Relaxed structures from a DFT study of the etch step (*O)2SiF(OH) + HCl(g) → (*O)2SiClF + H2O(g) (HCl replacing OH) on amorphous SiO2 with 4.1 OH per nm²

They can include metastable forms and reference structures, such as a clean host or a free molecule. Learned potentials proposed many of the starting structures, and made any amorphous part.

A slab (ClFH12O59Si29), relaxed in r2SCAN+rVV10 with the first 34 atoms held:
102
Lattice="12.0481 0 0 -0.1842 12.0409 0 0 0 25" pbc="T T F"
H 6.495 8.504 6
H 1.397 2.37 6.221
H 5.891 4.253 6.189
H 11.44 11.547 6.235
O 0.269 11.591 6.618
O 0.771 2.226 6.933
O 8.161 3.645 7.092
H 10.633 4.226 7.212
Si 6.606 3.958 7.436
Si 6.571 8.685 7.449
Si 0.771 0.764 7.654
O 7.192 10.182 7.744
H 2.94 4.14 7.884
Si 9.444 3.98 8.027
O 5.941 2.668 8.148
O 7.549 7.546 8.092
O 5.076 8.57 8.086
O 2.237 0.405 8.21
O 6.488 5.182 8.481
O 9.145 0.083 8.704
O 11.695 0.874 8.784
O 9.067 5.368 8.81
O 3.884 10.753 8.875
O 9.703 2.679 8.951
Si 7.654 6.183 8.968
Si 7.948 10.878 9.001
Si 3.326 0.06 9.347
Si 10.2 1.178 9.301
Si 4.285 9.267 9.312
O 8.806 9.659 9.647
O 2.968 8.441 9.835
O 6.863 11.426 10.101
O 5.329 9.28 10.562
O 2.308 11.819 10.685
Si 3.015 4.287 9.325
O 3.018 5.883 9.457
O 4.472 1.163 9.658
Si 5.363 2.513 9.665
O 4.384 3.745 9.989
O 1.806 3.562 10.128
O 7.328 6.418 10.541
Si 2.853 7.017 10.562
O 6.529 2.626 10.798
O 10.35 1.098 10.902
O 1.4 6.785 11.249
Si 9.185 9.495 11.219
O 10.662 10.03 11.503
O 11.747 3.266 11.554
O 4.13 7.031 11.576
O 9.047 3.199 11.718
Si 1.316 3.291 11.652
O 9.017 7.972 11.703
Si 7.092 11.5 11.716
Si 10.449 2.375 11.903
Si 4.965 8.397 11.916
O 7.958 0.872 12.044
Si 7.624 2.449 11.981
Si 7.682 7.094 11.957
Si 1.99 0.271 12.134
O 8.14 10.349 12.1
O 1.965 1.904 12.215
O 0.305 11.802 12.346
O 6.407 7.962 12.508
O 1.754 4.561 12.593
Si 1.178 6.085 12.697
O 5.839 11.366 12.74
Si 11.401 10.602 12.819
O 3.998 9.242 12.89
O 8.038 6.071 13.161
O 11.711 6.03 13.288
O 2.707 11.573 13.259
O 10.651 1.868 13.41
O 0.182 9.329 13.377
O 7.172 2.821 13.493
O 1.909 7.149 13.701
O 10.364 11.266 13.881
Si 3.326 10.251 13.97
Si 1.09 8.418 14.36
Si 5.88 11.394 14.396
Si 10.294 0.718 14.49
Si 8.389 6.49 14.687
H 7.596 8.718 14.768
O 6.192 0.86 14.939
O 8.731 0.956 14.857
Si 7.414 1.925 14.851
Si 11.451 6.21 14.906
O 2.245 9.433 14.876
O 7.071 10.424 14.927
O 4.5 10.768 14.936
O 8.293 8.067 14.977
O 9.869 6.07 15.137
H 7.844 10.83 15.344
O 0.042 7.66 15.362
F 7.385 5.674 15.608
O 11.263 0.856 15.773
O 0.085 5.009 15.75
H 7.291 3.833 16.016
O 7.475 2.894 16.125
H 11.293 1.702 16.225
H 0.926 5.178 16.179
H 9.213 9.062 16.203
Cl 9.63 10.05 16.944

A slab (ClFH12O59Si29), relaxed in r2SCAN+rVV10 with the first 34 atoms held:
102
Lattice="12.0481 0 0 -0.1842 12.0409 0 0 0 25" pbc="T T F"
H 6.495 8.504 6
H 1.397 2.37 6.221
H 5.891 4.253 6.189
H 11.44 11.547 6.235
O 0.269 11.591 6.618
O 0.771 2.226 6.933
O 8.161 3.645 7.092
H 10.633 4.226 7.212
Si 6.606 3.958 7.436
Si 6.571 8.685 7.449
Si 0.771 0.764 7.654
O 7.192 10.182 7.744
H 2.94 4.14 7.884
Si 9.444 3.98 8.027
O 5.941 2.668 8.148
O 7.549 7.546 8.092
O 5.076 8.57 8.086
O 2.237 0.405 8.21
O 6.488 5.182 8.481
O 9.145 0.083 8.704
O 11.695 0.874 8.784
O 9.067 5.368 8.81
O 3.884 10.753 8.875
O 9.703 2.679 8.951
Si 7.654 6.183 8.968
Si 7.948 10.878 9.001
Si 3.326 0.06 9.347
Si 10.2 1.178 9.301
Si 4.285 9.267 9.312
O 8.806 9.659 9.647
O 2.968 8.441 9.835
O 6.863 11.426 10.101
O 5.329 9.28 10.562
O 2.308 11.819 10.685
Si 3.01 4.295 9.33
O 2.998 5.891 9.456
O 4.471 1.166 9.661
Si 5.364 2.519 9.671
O 4.384 3.753 9.984
O 1.807 3.585 10.155
O 7.326 6.418 10.538
Si 2.844 7.018 10.571
O 6.521 2.633 10.82
O 10.344 1.092 10.902
Si 9.207 9.486 11.213
O 1.404 6.783 11.284
O 10.696 9.998 11.493
O 11.733 3.268 11.553
O 4.135 7.025 11.566
Si 1.302 3.307 11.672
O 9.005 7.972 11.716
Si 7.109 11.493 11.705
O 9.043 3.186 11.76
Si 10.449 2.363 11.911
Si 4.955 8.396 11.907
O 7.95 0.87 12.045
Si 7.61 2.446 12.012
Si 7.658 7.099 11.954
Si 2.018 0.281 12.145
O 8.192 10.375 12.1
O 1.957 1.913 12.221
O 0.341 11.785 12.378
O 6.405 7.996 12.488
O 1.698 4.568 12.643
O 5.868 11.31 12.726
Si 1.179 6.113 12.752
Si 11.44 10.568 12.81
O 3.968 9.249 12.852
O 7.967 6.08 13.172
O 2.775 11.618 13.267
O 10.7 1.825 13.404
O 11.71 6.124 13.355
O 0.237 9.309 13.359
O 7.171 2.78 13.539
O 1.954 7.174 13.718
O 10.377 11.207 13.878
Si 3.372 10.271 13.958
Si 1.171 8.452 14.376
Si 5.953 11.288 14.376
Si 10.322 0.676 14.472
H 8.049 10.553 14.648
Si 8.241 6.526 14.707
O 8.762 0.911 14.824
O 6.238 0.745 14.93
Si 7.419 1.847 14.871
Cl 4.758 5.561 14.929
Si 11.257 6.542 14.873
O 9.74 7.092 14.852
O 2.286 9.496 14.887
O 7.149 10.29 14.875
O 4.583 10.669 14.935
H 7.145 8.504 15.124
H 5.534 6.566 15.2
O 7.161 7.546 15.322
O 0.146 7.765 15.434
F 8.127 5.224 15.599
O 11.278 0.764 15.77
O 11.405 5.208 15.78
H 7.357 3.679 16.125
O 7.409 2.723 16.208
H 11.315 1.594 16.25
H 11.298 5.293 16.73

A slab (ClFH12O59Si29), relaxed in r2SCAN+rVV10 with the first 34 atoms held:
102
Lattice="12.0481 0 0 -0.1842 12.0409 0 0 0 25" pbc="T T F"
H 6.495 8.504 6
H 1.397 2.37 6.221
H 5.891 4.253 6.189
H 11.44 11.547 6.235
O 0.269 11.591 6.618
O 0.771 2.226 6.933
O 8.161 3.645 7.092
H 10.633 4.226 7.212
Si 6.606 3.958 7.436
Si 6.571 8.685 7.449
Si 0.771 0.764 7.654
O 7.192 10.182 7.744
H 2.94 4.14 7.884
Si 9.444 3.98 8.027
O 5.941 2.668 8.148
O 7.549 7.546 8.092
O 5.076 8.57 8.086
O 2.237 0.405 8.21
O 6.488 5.182 8.481
O 9.145 0.083 8.704
O 11.695 0.874 8.784
O 9.067 5.368 8.81
O 3.884 10.753 8.875
O 9.703 2.679 8.951
Si 7.654 6.183 8.968
Si 7.948 10.878 9.001
Si 3.326 0.06 9.347
Si 10.2 1.178 9.301
Si 4.285 9.267 9.312
O 8.806 9.659 9.647
O 2.968 8.441 9.835
O 6.863 11.426 10.101
O 5.329 9.28 10.562
O 2.308 11.819 10.685
Si 3.009 4.292 9.332
O 2.99 5.888 9.471
O 4.472 1.166 9.662
Si 5.366 2.519 9.673
O 4.385 3.753 9.985
O 1.807 3.572 10.15
O 7.309 6.425 10.533
Si 2.842 7.022 10.581
O 6.524 2.635 10.824
O 10.348 1.093 10.901
Si 9.208 9.479 11.212
O 1.409 6.79 11.309
O 10.701 9.978 11.489
O 11.738 3.27 11.563
O 4.136 7.03 11.575
Si 1.308 3.301 11.672
O 8.995 7.966 11.713
Si 7.111 11.49 11.705
O 9.05 3.181 11.774
Si 10.458 2.357 11.919
Si 7.64 7.108 11.948
Si 4.949 8.409 11.91
O 7.953 0.866 12.04
Si 7.615 2.441 12.017
Si 2.016 0.276 12.145
O 8.198 10.374 12.099
O 1.956 1.907 12.222
O 0.342 11.771 12.368
O 6.399 8.015 12.495
O 1.728 4.56 12.635
O 5.873 11.303 12.728
Si 1.201 6.1 12.773
O 3.954 9.259 12.847
Si 11.451 10.547 12.803
O 7.911 6.076 13.163
O 0.263 9.289 13.336
O 2.771 11.622 13.274
O 10.717 1.805 13.403
O 11.744 6.079 13.395
O 7.174 2.766 13.545
O 1.98 7.156 13.745
O 10.389 11.182 13.873
Si 3.365 10.274 13.965
Si 1.179 8.441 14.379
Si 5.958 11.271 14.379
Si 10.335 0.652 14.469
H 8.042 10.486 14.607
Si 8.247 6.505 14.688
O 8.774 0.893 14.807
O 9.735 7.111 14.759
O 6.25 0.726 14.94
Si 7.43 1.825 14.874
Si 11.242 6.545 14.886
O 2.285 9.494 14.893
O 7.142 10.257 14.871
O 4.581 10.666 14.937
H 7.117 8.431 15.168
O 7.209 7.492 15.42
O 0.14 7.768 15.426
F 8.198 5.172 15.543
O 11.286 0.734 15.768
O 11.307 5.251 15.854
O 7.4 2.693 16.217
H 7.552 3.64 16.162
H 11.326 1.555 16.262
H 10.897 5.346 16.719
H 8.104 7.404 17.282
Cl 8.989 7.098 18.176

A slab (ClFH12O59Si29), relaxed in r2SCAN+rVV10 with the first 34 atoms held:
102
Lattice="12.0481 0 0 -0.1842 12.0409 0 0 0 25" pbc="T T F"
H 6.495 8.504 6
H 1.397 2.37 6.221
H 5.891 4.253 6.189
H 11.44 11.547 6.235
O 0.269 11.591 6.618
O 0.771 2.226 6.933
O 8.161 3.645 7.092
H 10.633 4.226 7.212
Si 6.606 3.958 7.436
Si 6.571 8.685 7.449
Si 0.771 0.764 7.654
O 7.192 10.182 7.744
H 2.94 4.14 7.884
Si 9.444 3.98 8.027
O 5.941 2.668 8.148
O 7.549 7.546 8.092
O 5.076 8.57 8.086
O 2.237 0.405 8.21
O 6.488 5.182 8.481
O 9.145 0.083 8.704
O 11.695 0.874 8.784
O 9.067 5.368 8.81
O 3.884 10.753 8.875
O 9.703 2.679 8.951
Si 7.654 6.183 8.968
Si 7.948 10.878 9.001
Si 3.326 0.06 9.347
Si 10.2 1.178 9.301
Si 4.285 9.267 9.312
O 8.806 9.659 9.647
O 2.968 8.441 9.835
O 6.863 11.426 10.101
O 5.329 9.28 10.562
O 2.308 11.819 10.685
Si 3.012 4.295 9.331
O 3.002 5.891 9.46
O 4.471 1.166 9.661
Si 5.365 2.517 9.671
O 4.386 3.752 9.985
O 1.81 3.585 10.157
O 7.317 6.416 10.535
Si 2.844 7.019 10.575
O 6.524 2.625 10.819
O 10.344 1.09 10.902
Si 9.207 9.48 11.212
O 1.406 6.783 11.289
O 11.732 3.269 11.549
O 10.697 9.986 11.5
O 4.135 7.028 11.572
Si 1.301 3.308 11.674
O 9.001 7.966 11.708
Si 7.11 11.49 11.704
O 9.044 3.182 11.762
Si 10.452 2.361 11.912
Si 7.652 7.097 11.949
Si 4.954 8.401 11.909
Si 7.612 2.441 12.013
Si 2.014 0.278 12.145
O 7.953 0.865 12.055
O 8.191 10.369 12.099
O 1.95 1.911 12.221
O 0.34 11.775 12.38
O 6.404 7.998 12.489
O 1.696 4.568 12.645
O 5.867 11.305 12.723
Si 1.183 6.116 12.761
Si 11.437 10.561 12.818
O 3.971 9.252 12.857
O 7.954 6.074 13.165
O 2.774 11.619 13.268
O 10.706 1.824 13.403
O 11.721 6.138 13.37
O 0.232 9.304 13.378
O 7.169 2.779 13.536
O 1.973 7.174 13.719
O 10.365 11.208 13.873
Si 3.371 10.274 13.963
Si 1.178 8.443 14.385
Si 5.957 11.283 14.373
Si 10.335 0.677 14.478
H 8.045 10.495 14.598
Si 8.25 6.541 14.69
O 9.726 7.18 14.787
O 6.257 0.741 14.921
O 8.786 0.942 14.859
Si 7.43 1.852 14.871
Si 11.223 6.567 14.879
O 2.289 9.495 14.891
O 7.145 10.273 14.868
O 4.583 10.679 14.937
H 7.096 8.463 15.148
Cl 4.86 5.307 15.167
H 5.55 6.395 15.331
O 7.131 7.503 15.33
O 0.165 7.74 15.442
F 8.249 5.233 15.584
O 11.316 0.743 15.756
O 11.258 5.27 15.843
H 7.042 3.628 16.146
O 7.433 2.752 16.197
H 11.379 1.556 16.26
H 10.435 4.993 16.253

A slab (ClFH10O58Si29), relaxed in r2SCAN+rVV10 with the first 34 atoms held:
99
Lattice="12.0481 0 0 -0.1842 12.0409 0 0 0 25" pbc="T T F"
H 6.495 8.504 6
H 1.397 2.37 6.221
H 5.891 4.253 6.189
H 11.44 11.547 6.236
O 0.269 11.59 6.618
O 0.771 2.226 6.933
O 8.161 3.645 7.092
H 10.634 4.226 7.212
Si 6.606 3.958 7.436
Si 6.571 8.685 7.449
Si 0.771 0.764 7.654
O 7.192 10.182 7.744
H 2.94 4.14 7.884
Si 9.444 3.98 8.027
O 5.941 2.668 8.148
O 7.549 7.546 8.092
O 5.076 8.57 8.086
O 2.237 0.405 8.21
O 6.488 5.182 8.481
O 9.145 0.083 8.704
O 11.695 0.874 8.784
O 9.067 5.368 8.81
O 3.884 10.753 8.875
O 9.703 2.679 8.951
Si 7.654 6.183 8.968
Si 7.948 10.878 9
Si 3.326 0.06 9.346
Si 10.2 1.178 9.301
Si 4.285 9.267 9.312
O 8.806 9.659 9.647
O 2.968 8.441 9.835
O 6.863 11.426 10.101
O 5.329 9.28 10.562
O 2.308 11.819 10.685
Si 3.007 4.295 9.331
O 2.999 5.89 9.47
O 4.471 1.165 9.659
Si 5.361 2.517 9.667
O 4.378 3.748 9.986
O 1.797 3.589 10.15
O 7.308 6.463 10.517
Si 2.849 7.024 10.579
O 6.526 2.63 10.804
O 10.34 1.096 10.902
Si 9.196 9.49 11.217
O 1.409 6.799 11.298
O 10.679 10.019 11.492
O 11.729 3.274 11.558
O 4.136 7.031 11.58
Si 1.298 3.309 11.669
O 9.008 7.977 11.737
Si 7.092 11.494 11.708
O 9.036 3.179 11.775
Si 10.448 2.361 11.921
Si 7.663 7.098 11.946
Si 4.968 8.401 11.92
Si 7.598 2.443 12.01
Si 2.01 0.286 12.14
O 7.939 0.868 12.058
O 8.171 10.368 12.103
O 1.961 1.92 12.215
O 0.325 11.81 12.362
O 6.406 7.957 12.52
O 1.708 4.572 12.637
O 5.848 11.308 12.718
Si 1.181 6.112 12.755
Si 11.423 10.6 12.804
O 3.977 9.25 12.866
O 8.001 5.941 13.019
O 0.239 9.339 13.331
O 2.756 11.616 13.262
O 10.717 1.819 13.404
O 11.716 6.107 13.364
O 7.102 2.798 13.514
O 1.936 7.172 13.747
O 10.361 11.23 13.877
Si 3.372 10.282 13.963
Si 1.15 8.481 14.36
H 7.993 10.363 14.446
Si 5.952 11.292 14.378
Si 10.295 0.696 14.486
Si 8.545 5.755 14.51
F 9.147 4.303 14.639
O 8.749 1.002 14.834
O 6.207 0.768 14.9
Si 7.376 1.877 14.858
Si 11.326 6.49 14.914
O 9.727 6.775 14.9
O 2.277 9.503 14.883
O 7.139 10.327 14.886
O 4.564 10.706 14.943
O 0.09 7.821 15.408
O 11.236 0.768 15.796
Cl 7.016 5.978 15.824
O 11.678 5.25 15.895
O 7.335 2.759 16.199
H 7.037 3.671 16.17
H 11.177 1.555 16.343
H 0.182 5.439 16.656

A slab (ClFH10O58Si29), relaxed in r2SCAN+rVV10 with the first 34 atoms held:
99
Lattice="12.0481 0 0 -0.1842 12.0409 0 0 0 25" pbc="T T F"
H 6.495 8.504 6
H 1.397 2.37 6.221
H 5.891 4.253 6.189
H 11.44 11.547 6.235
O 0.269 11.591 6.618
O 0.771 2.226 6.933
O 8.161 3.645 7.092
H 10.633 4.226 7.212
Si 6.606 3.958 7.436
Si 6.571 8.685 7.449
Si 0.771 0.764 7.654
O 7.192 10.182 7.744
H 2.94 4.14 7.884
Si 9.444 3.98 8.027
O 5.941 2.668 8.148
O 7.549 7.546 8.092
O 5.076 8.57 8.086
O 2.237 0.405 8.21
O 6.488 5.182 8.481
O 9.145 0.083 8.704
O 11.695 0.874 8.784
O 9.067 5.368 8.81
O 3.884 10.753 8.875
O 9.703 2.679 8.951
Si 7.654 6.183 8.968
Si 7.948 10.878 9.001
Si 3.326 0.06 9.347
Si 10.2 1.178 9.301
Si 4.285 9.267 9.312
O 8.806 9.659 9.647
O 2.968 8.441 9.835
O 6.863 11.426 10.101
O 5.329 9.28 10.562
O 2.308 11.819 10.685
Si 3.012 4.297 9.329
O 3.012 5.892 9.462
O 4.472 1.164 9.659
Si 5.362 2.516 9.667
O 4.381 3.747 9.987
O 1.801 3.593 10.148
O 7.304 6.462 10.516
Si 2.851 7.022 10.574
O 6.528 2.628 10.803
O 10.34 1.097 10.903
Si 9.191 9.488 11.219
O 1.407 6.789 11.28
O 11.73 3.277 11.548
O 10.67 10.022 11.501
O 4.134 7.032 11.58
Si 1.3 3.312 11.666
O 9.002 7.976 11.739
Si 7.088 11.497 11.708
O 9.036 3.18 11.774
Si 10.45 2.366 11.915
Si 7.658 7.095 11.946
Si 4.964 8.401 11.921
Si 7.599 2.443 12.009
Si 2.005 0.286 12.138
O 7.944 0.868 12.056
O 8.16 10.363 12.106
O 1.958 1.92 12.211
O 0.318 11.813 12.358
O 6.403 7.957 12.521
O 1.703 4.573 12.635
Si 1.174 6.116 12.744
O 5.84 11.321 12.715
Si 11.416 10.607 12.811
O 3.977 9.252 12.867
O 7.992 5.933 13.016
O 11.706 6.117 13.34
O 2.744 11.611 13.262
O 10.724 1.839 13.406
O 0.224 9.349 13.351
O 7.107 2.797 13.515
O 1.931 7.181 13.725
O 10.354 11.25 13.879
Si 3.361 10.278 13.965
Si 1.14 8.47 14.364
H 7.944 10.312 14.355
Si 5.938 11.301 14.375
Si 10.288 0.722 14.482
Si 8.536 5.769 14.51
F 9.162 4.32 14.65
O 8.737 0.988 14.829
O 6.193 0.776 14.903
Si 7.371 1.876 14.86
Si 11.316 6.476 14.904
O 9.717 6.793 14.885
O 2.268 9.496 14.885
O 7.136 10.345 14.876
O 4.552 10.713 14.943
O 0.085 7.796 15.403
O 11.241 0.972 15.765
H 11.354 4.399 15.76
Cl 7.008 5.98 15.821
O 11.708 5.279 15.909
O 7.355 2.76 16.199
H 6.996 3.65 16.19
H 11.039 0.539 16.596
